Relaxed surfaces of LaMg3Ir (Pnma)

Miller indices refer to the conventional cell with roughly a = 9.2 Å, b = 4.1 Å, c = 12.0 Å. A slab's termination, or an adsorbate's site, needn't be the most stable one. Unless it was free, the lattice is the bulk crystal's, which may come from another functional.

A (101) slab (8 Ir, 8 La and 24 Mg atoms), relaxed in r2SCAN+rVV10:
40
Lattice="4.143 0 0 0 15.2918 0 0 0 29.406" pbc="T T F"
Mg 1.036 1.716 7.821
Mg 1.036 9.873 8.512
La 1.036 13.811 8.64
La 1.036 5.75 8.842
Ir 3.107 0.471 9.033
Mg 3.107 3.057 9.818
Mg 3.107 8.267 10.134
Mg 3.107 11.307 10.25
Mg 1.036 1.019 10.778
Ir 3.107 5.593 10.751
Ir 1.036 9.78 11.192
Mg 3.107 14.327 11.351
Mg 1.036 4.115 11.865
Mg 1.036 7.127 11.864
Mg 1.036 12.274 12.298
Ir 1.036 14.894 13.127
La 3.107 9.545 13.22
La 3.107 1.597 13.465
Mg 3.107 5.642 13.581
Mg 3.107 13.497 14.249
Mg 1.036 7.349 15.157
Mg 1.036 15.205 15.825
La 1.036 3.958 15.941
La 1.036 11.302 16.186
Ir 3.107 5.952 16.279
Mg 3.107 8.573 17.108
Mg 3.107 1.44 17.541
Mg 3.107 13.72 17.542
Mg 1.036 6.52 18.055
Ir 3.107 11.066 18.214
Mg 3.107 4.536 18.628
Ir 1.036 15.254 18.655
Mg 1.036 9.54 19.156
Mg 1.036 12.58 19.272
Mg 1.036 2.498 19.588
Ir 1.036 5.083 20.373
La 3.107 15.096 20.564
La 3.107 7.036 20.766
Mg 3.107 10.974 20.894
Mg 3.107 3.838 21.585

A (212) slab (16 Ir, 16 La and 48 Mg atoms), relaxed in r2SCAN+rVV10:
80
Lattice="12.3937 0 0 5.5398 13.6698 0 0 0 25.7287" pbc="T T F"
Mg 7.63 3.022 7.803
Ir 5.167 2.049 8.236
La 7.507 10.283 8.319
Mg 16.654 11.421 8.43
Mg 9.315 13.465 8.401
Mg 6.898 0.05 8.474
La 10.885 3.874 8.548
Ir 5.361 8.907 8.451
Mg 0.618 0.171 8.627
Mg 9.832 0.431 8.662
Mg 7.044 6.799 8.685
Mg 3.991 6.569 8.845
Mg 14.959 9.233 8.782
La 2.797 3.025 8.906
Mg 13.204 6.633 8.901
Mg 10.015 7.151 9.044
La 11.726 10.397 9.175
Ir 14.109 11.786 9.406
Ir 8.688 4.825 9.564
Mg 5.885 4.119 9.73
Ir 2.395 0.733 10.601
Mg 5.095 1.403 10.71
Ir 14.858 7.431 10.879
La 5.005 8.922 11.088
Mg 6.541 12.125 11.148
La 8.318 2.426 11.228
Mg 9.588 12.259 11.253
Mg 15.829 12.518 11.32
Mg 13.503 5.096 11.506
Mg 12.164 7.82 11.502
Mg 14.096 10.014 11.472
Mg 12.719 12.713 11.495
Mg 10.417 5.308 11.6
La 12.314 1.737 11.651
Mg 4.188 5.522 11.776
Mg 7.331 5.704 11.794
La 8.939 8.938 11.941
Ir 11.394 10.394 12.047
Mg 3.179 2.703 12.407
Ir 5.909 3.436 12.41
Mg 2.361 0.075 13.321
Ir 17.565 13.011 13.319
Ir 12.08 6.053 13.682
La 14.534 7.509 13.788
Mg 16.142 10.743 13.934
Mg 6.891 10.925 13.952
La 5.619 1.04 14.078
Mg 13.056 11.14 14.128
Mg 10.754 3.734 14.233
Mg 11.309 8.627 14.227
Mg 9.971 11.352 14.223
Mg 9.377 6.434 14.257
Mg 7.645 3.929 14.409
La 9.615 0.351 14.5
Mg 13.886 4.188 14.476
Mg 4.539 4.323 14.58
La 6.075 7.525 14.641
Ir 8.616 9.017 14.85
Mg 12.838 1.374 15.019
Ir 3.144 2.044 15.128
Mg 5.195 12.328 15.999
Ir 14.786 11.622 16.165
Ir 9.364 4.662 16.323
La 11.747 6.05 16.554
Mg 13.458 9.297 16.684
Mg 10.27 9.815 16.828
La 8.282 13.423 16.823
Mg 8.514 7.214 16.946
Mg 7.089 9.879 16.884
Mg 4.036 9.648 17.044
Mg 8.102 2.347 17.067
Mg 4.922 2.607 17.101
La 12.588 12.573 17.18
Mg 11.036 2.728 17.255
Mg 1.764 2.983 17.327
Mg 6.819 5.027 17.299
Ir 5.719 7.54 17.277
La 3.572 6.164 17.41
Ir 0.373 0.729 17.493
Mg 15.843 13.426 17.926

A (102) slab (12 Ir, 12 La and 36 Mg atoms), relaxed in r2SCAN+rVV10:
60
Lattice="4.143 0 0 0 22.106 0 0 0 29.7706" pbc="T T F"
Mg 3.107 5.964 7.849
Mg 3.107 2.638 7.897
Mg 3.107 12.65 8.063
La 1.036 19.04 8.413
Mg 1.036 14.99 8.809
Mg 3.107 21.952 8.76
La 3.107 8.981 8.939
Ir 1.036 1.65 9.329
Ir 1.036 7.1 9.312
Mg 1.036 4.346 9.42
Mg 3.107 16.876 10.221
Ir 3.107 19.601 10.219
Ir 3.107 14.103 10.263
La 1.036 12.104 10.748
Mg 1.036 21.414 10.748
Mg 3.107 6.172 10.875
La 3.107 2.11 11.222
Mg 1.036 8.321 11.742
Mg 1.036 15.268 11.777
Mg 1.036 18.566 11.783
Mg 3.107 10.293 12.929
Mg 3.107 20.576 12.872
Mg 3.107 13.603 13.006
La 1.036 4.742 13.444
Mg 1.036 0.616 13.782
Mg 3.107 7.457 13.872
La 3.107 16.738 14.11
Ir 1.036 9.248 14.357
Ir 1.036 14.727 14.465
Mg 1.036 11.964 14.566
Mg 3.107 2.457 15.204
Ir 3.107 21.799 15.306
Ir 3.107 5.173 15.414
La 1.036 19.788 15.661
Mg 1.036 6.964 15.898
Mg 3.107 13.805 15.989
La 3.107 9.679 16.326
Mg 1.036 0.818 16.765
Mg 1.036 4.128 16.842
Mg 1.036 15.951 16.899
Mg 3.107 6.099 18.029
Mg 3.107 17.96 17.988
Mg 3.107 21.259 17.993
La 1.036 12.31 18.549
Mg 1.036 8.249 18.896
La 3.107 2.316 19.022
Mg 3.107 15.112 19.022
Ir 1.036 0.317 19.508
Mg 1.036 19.651 19.549
Ir 1.036 16.926 19.552
Mg 3.107 10.074 20.35
Ir 3.107 12.771 20.442
Ir 3.107 7.321 20.459
La 1.036 5.44 20.831
Mg 1.036 14.575 21.011
Mg 3.107 21.536 20.961
La 3.107 17.486 21.357
Mg 1.036 1.77 21.708
Mg 1.036 8.457 21.922
Mg 1.036 11.783 21.874

A (013) slab (16 Ir, 16 La and 48 Mg atoms), relaxed in r2SCAN+rVV10:
80
Lattice="9.2166 0 0 0 17.4177 0 0 0 26.8163" pbc="T T F"
Mg 3.194 0.131 7.942
Mg 1.414 8.84 7.942
Ir 1.431 6.236 8.439
Ir 3.177 14.945 8.439
La 2.77 4.021 8.462
La 1.839 12.73 8.462
Mg 8.751 4.389 8.942
Mg 3.84 7.255 8.912
Mg 8.172 7.31 8.862
Mg 5.074 13.098 8.942
Mg 0.769 15.964 8.912
Mg 5.653 16.019 8.862
Mg 0.314 1.455 9.057
Mg 4.294 10.164 9.057
La 6.295 1.88 9.818
La 7.529 10.588 9.818
Ir 6.018 8.334 10.115
Ir 7.807 17.043 10.115
Mg 6.031 5.543 10.204
Mg 7.794 14.251 10.204
Ir 1.32 3.279 10.825
Ir 3.288 11.988 10.825
Mg 1.389 6.008 10.945
Mg 3.219 14.717 10.945
La 2.811 0.894 11.375
La 1.798 9.603 11.375
Mg 3.759 4.195 11.818
Mg 0.849 12.904 11.818
Mg 8.82 1.353 11.972
Mg 8.24 4.31 12.006
Mg 4.255 7.252 12.001
Mg 5.005 10.062 11.972
Mg 5.584 13.018 12.006
Mg 0.354 15.96 12.001
La 7.537 7.751 12.479
La 6.288 16.46 12.479
Ir 5.982 5.371 12.991
Ir 7.843 14.08 12.991
Mg 6.013 2.575 13.233
Mg 7.812 11.284 13.233
Mg 1.405 3.177 13.583
Mg 3.204 11.886 13.583
Ir 1.373 0.382 13.826
Ir 3.235 9.09 13.826
La 1.68 6.71 14.337
La 2.929 15.419 14.337
Mg 3.632 1.443 14.811
Mg 4.212 4.4 14.845
Mg 4.962 7.21 14.815
Mg 0.976 10.152 14.811
Mg 0.396 13.109 14.845
Mg 8.863 15.918 14.815
Mg 8.368 1.557 14.998
Mg 5.457 10.266 14.998
La 7.419 4.858 15.441
La 6.406 13.567 15.441
Mg 7.827 8.453 15.871
Mg 5.998 17.162 15.871
Ir 5.928 2.473 15.991
Ir 7.897 11.182 15.991
Mg 1.423 0.21 16.612
Mg 3.185 8.919 16.612
Ir 3.198 6.127 16.701
Ir 1.41 14.836 16.701
La 1.687 3.873 16.999
La 2.921 12.582 16.999
Mg 4.922 4.297 17.76
Mg 8.903 13.006 17.76
Mg 4.143 1.363 17.874
Mg 5.377 7.206 17.904
Mg 0.466 10.072 17.874
Mg 8.448 15.915 17.904
Mg 1.044 7.151 17.954
Mg 3.564 15.86 17.954
La 7.378 1.731 18.355
Ir 7.785 8.225 18.377
La 6.447 10.44 18.355
Ir 6.04 16.934 18.377
Mg 7.802 5.621 18.874
Mg 6.022 14.33 18.874

A (302) slab (16 Ir, 16 La and 48 Mg atoms), relaxed in r2SCAN+rVV10 with the first 47 atoms held:
80
Lattice="4.143 0 0 0 40.9856 0 0 0 30.5713" pbc="T T F"
Mg 3.107 19.132 12.313
Mg 1.036 7.677 12.386
Mg 3.107 0.896 12.485
Ir 3.107 16.381 12.498
Ir 3.107 26.707 12.458
La 3.107 4.826 12.807
Mg 3.107 22.084 12.874
Mg 1.036 14.757 13.241
La 1.036 32.014 13.308
Ir 1.036 20.46 13.617
Mg 1.036 35.945 13.63
Ir 1.036 10.133 13.657
Mg 3.107 29.164 13.729
Mg 1.036 17.709 13.802
Mg 1.036 2.329 14.339
La 3.107 12.039 14.335
Mg 1.036 26.964 14.301
Mg 3.107 8.57 14.519
La 1.036 39.846 14.524
Mg 3.107 24.92 14.558
Mg 1.036 22.72 15.13
Mg 3.107 34.175 15.057
Ir 3.107 0.765 15.202
Mg 3.107 15.939 15.229
Ir 3.107 31.424 15.242
La 3.107 19.87 15.551
Mg 3.107 37.127 15.618
Mg 1.036 29.801 15.985
La 1.036 6.072 16.052
Mg 1.036 10.003 16.374
Ir 1.036 25.177 16.401
Ir 1.036 35.503 16.361
Mg 3.107 3.222 16.473
Mg 1.036 32.752 16.546
Mg 1.036 1.022 17.045
Mg 1.036 17.372 17.083
La 3.107 27.082 17.079
La 1.036 13.903 17.268
Mg 3.107 23.614 17.263
Mg 3.107 39.964 17.302
Mg 3.107 8.233 17.801
Ir 3.107 15.809 17.946
Mg 1.036 37.764 17.874
Ir 3.107 5.482 17.986
Mg 3.107 30.983 17.973
La 3.107 34.913 18.295
Mg 3.107 11.185 18.362
La 1.036 1.828 7.974
Mg 1.036 5.976 8.242
Mg 1.036 13.144 8.817
La 1.036 9.846 9.055
Mg 3.107 4.104 9.569
Ir 3.107 1.375 9.79
Ir 3.107 11.699 9.785
Mg 3.107 7.084 10.198
Mg 1.036 40.685 10.434
La 1.036 16.906 10.607
Ir 1.036 5.407 10.852
Mg 1.036 20.933 10.942
Mg 3.107 14.093 11.039
Mg 1.036 2.683 11.112
Mg 1.036 28.162 11.516
Mg 1.036 11.924 11.594
Mg 3.107 9.87 11.81
La 1.036 24.865 11.757
Mg 1.036 3.812 18.661
Ir 1.036 40.184 19.093
Ir 1.036 9.519 19.165
Mg 3.107 18.226 19.153
Mg 1.036 6.785 19.299
La 3.107 1.062 19.816
Mg 1.036 16.058 19.79
Mg 3.107 13.989 19.987
Mg 3.107 38.749 20.073
Mg 3.107 4.926 20.616
Mg 1.036 11.831 20.562
La 3.107 9.02 21.023
Ir 1.036 14.261 21.836
La 3.107 15.981 22.567
Mg 3.107 12.735 22.752

A (203) slab (16 Ir, 16 La and 48 Mg atoms), relaxed in r2SCAN+rVV10:
80
Lattice="4.143 0 0 0 36.8792 0 0 0 30.6656" pbc="T T F"
Mg 1.036 1.97 7.871
Mg 1.036 30.999 8.816
La 1.036 35.131 9.006
Mg 3.107 3.964 9.238
Mg 3.107 7.238 9.738
Mg 3.107 0.969 9.772
La 1.036 28.028 10.26
Ir 3.107 30.017 10.251
Ir 1.036 2.714 10.409
Mg 3.107 32.706 10.512
Mg 1.036 24.121 10.93
Ir 3.107 35.382 10.917
Mg 1.036 5.391 11.032
Ir 1.036 8.147 11.325
La 3.107 10.041 11.295
Mg 1.036 0.245 11.678
Mg 1.036 15.95 11.825
Mg 1.036 30.9 11.849
La 1.036 20.178 12.07
Mg 3.107 25.891 12.336
Mg 1.036 34.165 12.305
La 3.107 2.909 12.484
Mg 3.107 6.967 12.739
Mg 3.107 22.885 12.842
Mg 3.107 29.068 12.81
La 1.036 13 13.345
Ir 3.107 15.025 13.272
Mg 3.107 17.709 13.544
Ir 1.036 24.585 13.567
Mg 3.107 36.022 13.658
Mg 1.036 8.984 13.919
Ir 3.107 20.383 13.968
Mg 1.036 27.248 14.152
Ir 1.036 29.982 14.432
La 3.107 32.007 14.351
Mg 1.036 1.133 14.847
Mg 1.036 22.107 14.769
Mg 1.036 15.907 14.851
La 1.036 5.217 15.065
Mg 3.107 10.816 15.312
Mg 1.036 19.153 15.354
La 3.107 24.752 15.601
Mg 3.107 14.062 15.815
Mg 3.107 28.836 15.819
Mg 3.107 7.862 15.896
Ir 3.107 36.867 16.234
La 1.036 34.841 16.314
Mg 3.107 2.721 16.513
Ir 1.036 9.586 16.697
Mg 3.107 20.986 16.747
Mg 1.036 30.826 17.007
Ir 3.107 5.384 17.099
Mg 1.036 12.26 17.122
La 3.107 16.969 17.32
Ir 1.036 14.945 17.393
Mg 1.036 7.084 17.824
Mg 1.036 0.902 17.855
Mg 1.036 23.002 17.926
La 1.036 27.061 18.182
Mg 1.036 4.079 18.33
Mg 3.107 32.684 18.361
La 3.107 9.791 18.596
Mg 3.107 14.019 18.841
Mg 3.107 35.948 18.816
Mg 3.107 29.724 18.987
Ir 3.107 21.822 19.341
La 1.036 19.929 19.37
Mg 3.107 24.579 19.634
Mg 3.107 5.848 19.736
Ir 1.036 31.466 19.748
Mg 1.036 34.142 20.153
Ir 3.107 27.255 20.256
La 3.107 1.941 20.406
Ir 1.036 36.832 20.414
Mg 1.036 22.732 20.927
Mg 1.036 29 20.894
Mg 1.036 26.006 21.428
La 3.107 31.718 21.659
Mg 3.107 35.85 21.85
Mg 3.107 28 22.795

A (011) slab (12 Ir, 12 La and 36 Mg atoms), relaxed in r2SCAN+rVV10:
60
Lattice="9.2166 0 0 0 12.8863 0 0 0 27.2139" pbc="T T F"
Mg 1.352 4.691 7.998
Mg 3.256 11.134 7.998
Mg 0.519 0.172 8.367
Mg 4.089 6.616 8.367
La 6.379 0.586 8.825
La 7.446 7.029 8.825
Ir 1.401 2.471 9.374
Mg 3.843 3.668 9.389
Ir 3.207 8.914 9.374
Mg 0.766 10.111 9.389
Mg 8.204 3.773 9.566
Mg 5.621 10.216 9.566
Ir 5.957 5.289 10.049
Ir 7.868 11.732 10.049
La 2.871 0.615 10.705
La 1.737 7.058 10.705
Mg 8.849 1.237 11.01
Mg 4.975 7.68 11.01
Mg 6.01 2.868 11.492
Mg 7.815 9.311 11.492
Mg 1.435 3.549 11.742
Mg 3.173 9.993 11.742
Mg 4.239 5.194 12.282
Mg 0.369 11.638 12.282
La 7.486 5.873 12.559
La 6.339 12.316 12.559
Ir 1.376 1.168 13.186
Ir 3.233 7.611 13.186
Mg 3.719 2.47 13.569
Mg 8.327 2.642 13.645
Mg 0.89 8.913 13.569
Mg 5.498 9.085 13.645
Ir 5.984 3.944 14.028
Ir 7.841 10.387 14.028
La 1.731 5.681 14.655
La 2.877 12.125 14.655
Mg 4.977 6.36 14.932
Mg 8.848 12.803 14.932
Mg 6.044 1.562 15.472
Mg 7.781 8.005 15.472
Mg 1.402 2.243 15.722
Mg 3.207 8.687 15.722
Mg 4.241 3.874 16.204
Mg 0.367 10.318 16.204
La 7.479 4.496 16.508
La 6.346 10.94 16.508
Ir 3.26 6.266 17.165
Ir 1.348 12.709 17.165
Mg 3.595 1.338 17.648
Mg 1.013 7.781 17.648
Mg 8.451 1.443 17.825
Ir 6.009 2.64 17.84
Mg 5.374 7.886 17.825
Ir 7.816 9.084 17.84
La 1.77 4.525 18.388
La 2.838 10.968 18.388
Mg 5.127 4.939 18.847
Mg 8.698 11.382 18.847
Mg 5.961 0.421 19.216
Mg 7.864 6.864 19.216

A (001) slab (4 Ir, 4 La and 12 Mg atoms), relaxed in r2SCAN+rVV10:
20
Lattice="4.143 0 0 0 9.2166 0 0 0 27.4957" pbc="T T F"
La 1.036 1.793 8.007
Mg 1.036 4.965 8.535
Ir 3.107 3.229 9.188
Mg 1.036 7.807 10.346
Mg 3.107 0.941 10.656
Mg 3.107 5.512 10.744
Mg 1.036 3.21 11.061
Ir 3.107 7.836 12.137
Mg 1.036 0.375 12.786
La 1.036 6.34 13.49
La 3.107 2.876 14.005
Mg 3.107 8.842 14.709
Ir 1.036 1.38 15.358
Mg 3.107 6.006 16.435
Mg 1.036 3.704 16.752
Mg 1.036 8.276 16.84
Mg 3.107 1.409 17.15
Ir 1.036 5.987 18.307
Mg 3.107 4.252 18.961
La 3.107 7.424 19.489

A (201) slab (12 Ir, 12 La and 36 Mg atoms), relaxed in r2SCAN+rVV10 with the first 39 atoms held:
60
Lattice="4.143 0 0 0 26.0867 0 0 0 31.8044" pbc="T T F"
La 1.036 17.572 12.131
Mg 3.107 14.693 12.25
Mg 3.107 1.384 12.351
Mg 3.107 10.386 12.628
Mg 1.036 12.445 12.588
Mg 1.036 21.447 12.865
Mg 1.036 8.138 12.965
La 3.107 5.259 13.084
Ir 3.107 16.782 13.993
Mg 3.107 19.537 14.098
La 1.036 25.232 14.164
Mg 1.036 2.614 14.345
Ir 1.036 10.447 14.488
Mg 1.036 15.089 14.56
Ir 3.107 0.968 15.039
Mg 3.107 22.413 14.966
Mg 3.107 8.802 15.181
La 3.107 12.27 15.362
Mg 1.036 17.965 15.429
Ir 1.036 20.72 15.534
La 1.036 6.156 16.442
Mg 3.107 3.278 16.561
Mg 3.107 16.055 16.662
Mg 1.036 1.03 16.899
Mg 3.107 25.057 16.939
Mg 1.036 10.031 17.176
Mg 1.036 22.809 17.276
La 3.107 19.93 17.395
Ir 3.107 5.366 18.304
Mg 3.107 8.122 18.409
La 1.036 13.816 18.475
Mg 1.036 17.285 18.657
Ir 1.036 25.119 18.799
Mg 1.036 3.673 18.871
Mg 3.107 10.998 19.277
Ir 3.107 15.64 19.35
Mg 3.107 23.473 19.492
La 3.107 0.855 19.673
Mg 1.036 6.55 19.74
La 1.036 2.784 7.962
Mg 1.036 6.883 8.666
Ir 3.107 2.145 9.721
Mg 3.107 4.88 9.789
La 1.036 10.638 9.867
Mg 1.036 13.946 9.955
Mg 1.036 0.409 10.186
Mg 3.107 7.778 10.729
Ir 3.107 12.412 10.783
Mg 1.036 3.306 11.172
Ir 1.036 6.042 11.203
Ir 1.036 9.27 19.901
Mg 3.107 17.918 20.805
Mg 3.107 4.606 20.896
Mg 3.107 13.621 21.191
Mg 1.036 15.697 21.21
Mg 1.036 11.419 21.535
La 3.107 8.577 21.7
Ir 1.036 13.699 23.059
Mg 3.107 12.087 23.811
La 3.107 15.335 23.962

A (104) slab (16 Ir, 16 La and 48 Mg atoms), relaxed in r2SCAN+rVV10:
80
Lattice="4.143 0 0 0 38.8331 0 0 0 31.3908" pbc="T T F"
Mg 3.107 3.348 7.912
Mg 1.036 36.585 8.33
La 3.107 6.511 8.414
Mg 3.107 0.122 8.79
Ir 1.036 4.762 9.058
Mg 1.036 2.118 9.857
Ir 1.036 38.275 10.363
Mg 3.107 36.436 10.478
Mg 3.107 11.836 10.575
La 1.036 33.668 10.81
Mg 3.107 4.16 10.858
La 3.107 15.04 10.962
Mg 1.036 6.399 11.195
Mg 3.107 8.684 11.598
Ir 1.036 13.328 11.687
Mg 1.036 29.737 12.079
La 3.107 0.423 12.207
Ir 3.107 34.615 12.488
Mg 1.036 36.514 12.534
Mg 1.036 10.726 12.6
Mg 3.107 31.984 13.094
Ir 1.036 8.117 13.31
Mg 3.107 6.248 13.388
Mg 3.107 20.67 13.377
Mg 3.107 12.82 13.483
Mg 1.036 15.099 13.745
La 1.036 3.496 13.769
La 3.107 23.863 13.76
Ir 3.107 29.378 13.755
Mg 3.107 17.421 14.181
Mg 1.036 34.01 14.243
Ir 1.036 22.133 14.506
La 1.036 27.501 14.531
Mg 3.107 36.26 14.8
Mg 1.036 30.769 14.925
La 3.107 9.135 15.025
Mg 1.036 38.569 15.099
Mg 1.036 19.488 15.286
Mg 1.036 6.365 15.441
Ir 3.107 4.492 15.517
Mg 3.107 14.969 15.95
Ir 1.036 16.842 15.874
Mg 3.107 1.846 16.105
Mg 3.107 21.598 16.292
La 1.036 12.199 16.366
Mg 3.107 29.398 16.466
Mg 1.036 23.907 16.591
La 3.107 32.665 16.86
Ir 3.107 38.033 16.884
Mg 3.107 26.157 17.148
Mg 1.036 3.913 17.21
Mg 3.107 6.234 17.645
La 3.107 17.837 17.622
Ir 1.036 30.789 17.636
La 1.036 36.304 17.631
Mg 1.036 8.514 17.908
Mg 1.036 0.663 18.014
Mg 1.036 15.085 18.003
Ir 3.107 13.217 18.081
Mg 1.036 28.183 18.297
Mg 3.107 10.607 18.791
Mg 3.107 23.653 18.857
Ir 1.036 25.551 18.903
La 1.036 20.91 19.184
Mg 3.107 30.43 19.312
Ir 3.107 8.006 19.704
Mg 1.036 12.65 19.793
Mg 3.107 14.935 20.195
La 1.036 6.293 20.428
Mg 1.036 17.174 20.532
La 3.107 26.499 20.58
Mg 1.036 9.497 20.816
Mg 1.036 23.731 20.913
Ir 3.107 21.892 21.027
Mg 3.107 19.216 21.534
Ir 3.107 16.572 22.333
Mg 1.036 21.212 22.601
La 1.036 14.823 22.977
Mg 3.107 23.582 23.06
Mg 1.036 17.986 23.479

A (113) slab (16 Ir, 16 La and 48 Mg atoms), relaxed in r2SCAN+rVV10:
80
Lattice="10.1049 0 0 5.0959 16.6555 0 0 0 26.8574" pbc="T T F"
Mg 11.082 13.542 8.06
Mg 8.898 2.072 8.289
Mg 6.853 10.253 8.583
Mg 5.848 1.294 8.876
Mg 3.906 9.65 8.898
Mg 3.466 6.666 8.985
Ir 5.877 7.818 9.005
La 10.464 5.03 9.182
Mg 2.894 0.645 9.305
Mg 3.304 3.563 9.303
La 7.916 13.888 9.335
La 6.414 5.267 9.372
Mg 11.155 8.759 9.46
Ir 12.03 11.394 9.486
Ir 10.012 15.529 9.475
La 14.032 13.053 9.615
Ir 0.88 2.438 9.864
Mg 5.083 16.495 10.022
Mg 8.145 8.102 10.325
Mg 9.435 10.962 10.467
Mg 10.884 13.41 10.949
Mg 12.198 16.113 10.961
Ir 4.246 5.186 11.259
Mg 5.061 7.815 11.401
La 8.675 2.582 11.66
Mg 12.224 6.979 11.809
Mg 1.807 3.949 11.914
Mg 9.18 15.704 11.947
Ir 10.13 8.722 12.011
La 6.314 11.182 12.022
Ir 8.418 13.088 12.034
La 12.391 10.527 12.117
Mg 1.585 1.085 12.211
Mg 6.198 14.683 12.242
La 4.751 2.525 12.277
Mg 9.372 6.068 12.259
Ir 14.289 16.549 12.617
Mg 6.429 5.539 12.905
Mg 13.379 13.944 12.923
Mg 7.684 8.352 13.4
Mg 9.216 10.876 13.458
Mg 3.52 5.283 13.934
Mg 10.471 13.689 13.953
Ir 2.61 2.679 14.241
La 7.053 0.047 14.581
Mg 10.218 1.487 14.646
Mg 10.702 4.545 14.615
Mg 7.528 13.159 14.598
La 4.508 8.7 14.74
Ir 8.481 6.14 14.823
La 10.586 8.046 14.836
Ir 6.77 10.506 14.847
Mg 7.719 3.524 14.91
Mg 4.987 15.278 14.943
Mg 4.675 12.248 15.048
La 8.225 16.646 15.197
Mg 11.838 11.413 15.456
Ir 12.654 14.042 15.598
Mg 4.702 3.114 15.897
Mg 6.015 5.818 15.909
Mg 7.465 8.265 16.39
Mg 8.755 11.126 16.532
Mg 1.712 2.732 16.835
Ir 0.818 0.134 16.993
La 2.868 6.175 17.242
Ir 6.888 3.698 17.383
Ir 4.87 7.834 17.372
Mg 5.744 10.468 17.397
La 8.983 5.34 17.523
La 10.485 13.96 17.485
Mg 8.909 1.927 17.552
Mg 13.596 15.664 17.554
La 6.435 14.197 17.675
Ir 11.022 11.41 17.852
Mg 13.433 12.562 17.873
Mg 5.956 1.278 17.981
Mg 12.994 9.578 17.96
Mg 10.046 8.974 18.275
Mg 2.905 0.5 18.569
Mg 5.818 5.686 18.798

A (211) slab (16 Ir, 16 La and 48 Mg atoms), relaxed in r2SCAN+rVV10:
80
Lattice="12.3937 0 0 2.7699 12.5851 0 0 0 28.7007" pbc="T T F"
Ir 14.642 11.407 8.093
La 12.445 12.472 8.628
Mg 13.37 9.247 8.874
Mg 4.179 9.712 8.878
Mg 0.547 0.991 9.047
Mg 10.29 9.579 9.078
Mg 7.157 10.041 9.131
Mg 8.302 7.304 9.281
La 11.539 6.185 9.437
Ir 9.391 4.874 9.865
Mg 6.605 5.278 10.118
Ir 5.797 7.952 10.179
La 3.406 6.55 10.27
Mg 8.064 2.65 10.705
Mg 14.702 11.326 10.686
Mg 4.929 2.728 10.772
Mg 11.122 3.019 10.751
Mg 1.785 3.253 10.797
Ir 11.986 10.685 10.835
La 5.56 12.439 11.269
La 9.542 11.903 11.639
Ir 0.408 1.137 11.765
Mg 10.615 8.573 11.908
Mg 13.657 8.744 11.934
Mg 7.516 9.008 11.978
Mg 10.03 0.431 12.075
Mg 4.408 9.254 12.072
Ir 6.553 3.958 12.535
La 9.022 5.464 12.461
Mg 5.774 6.628 12.588
Mg 3.865 4.48 13.08
Ir 3.081 7.098 13.104
La 13.036 5.618 13.291
Mg 11.963 10.657 13.616
Mg 5.185 1.834 13.702
Mg 2.08 2.06 13.736
Mg 8.267 2.27 13.8
Mg 11.414 2.45 13.814
Ir 9.276 9.939 13.823
La 2.809 11.744 13.999
La 6.815 11.164 14.701
Ir 9.972 0.384 14.878
Mg 7.834 7.873 14.887
Mg 10.981 8.052 14.9
Mg 4.774 8.262 14.965
Mg 14.063 8.488 14.999
Mg 10.054 12.251 15.084
La 6.211 4.704 15.41
Ir 3.773 3.224 15.596
Mg 2.989 5.843 15.621
Mg 1.08 3.694 16.113
La 10.226 4.859 16.239
Ir 12.694 6.364 16.166
Mg 2.446 1.069 16.628
Mg 9.218 9.891 16.626
Mg 11.732 1.315 16.723
Mg 5.591 1.578 16.766
Mg 8.632 1.75 16.793
Ir 6.446 9.186 16.935
La 12.475 11.005 17.062
La 4.064 10.468 17.431
Mg 5.069 7.069 17.904
Mg 8.125 7.304 17.949
Mg 1.925 7.594 17.928
Ir 10.032 12.223 17.866
Mg 11.184 7.672 17.995
Mg 7.316 11.581 18.014
La 3.448 3.772 18.431
Ir 1.057 2.37 18.521
Mg 12.642 5.044 18.583
Ir 9.857 5.448 18.836
La 7.709 4.137 19.264
Mg 10.945 3.018 19.42
Mg 12.09 0.281 19.57
Mg 8.957 0.743 19.623
Mg 6.307 9.331 19.654
Mg 2.675 0.611 19.823
Mg 5.877 1.075 19.827
La 9.573 10.435 20.073
Ir 7.376 11.501 20.608
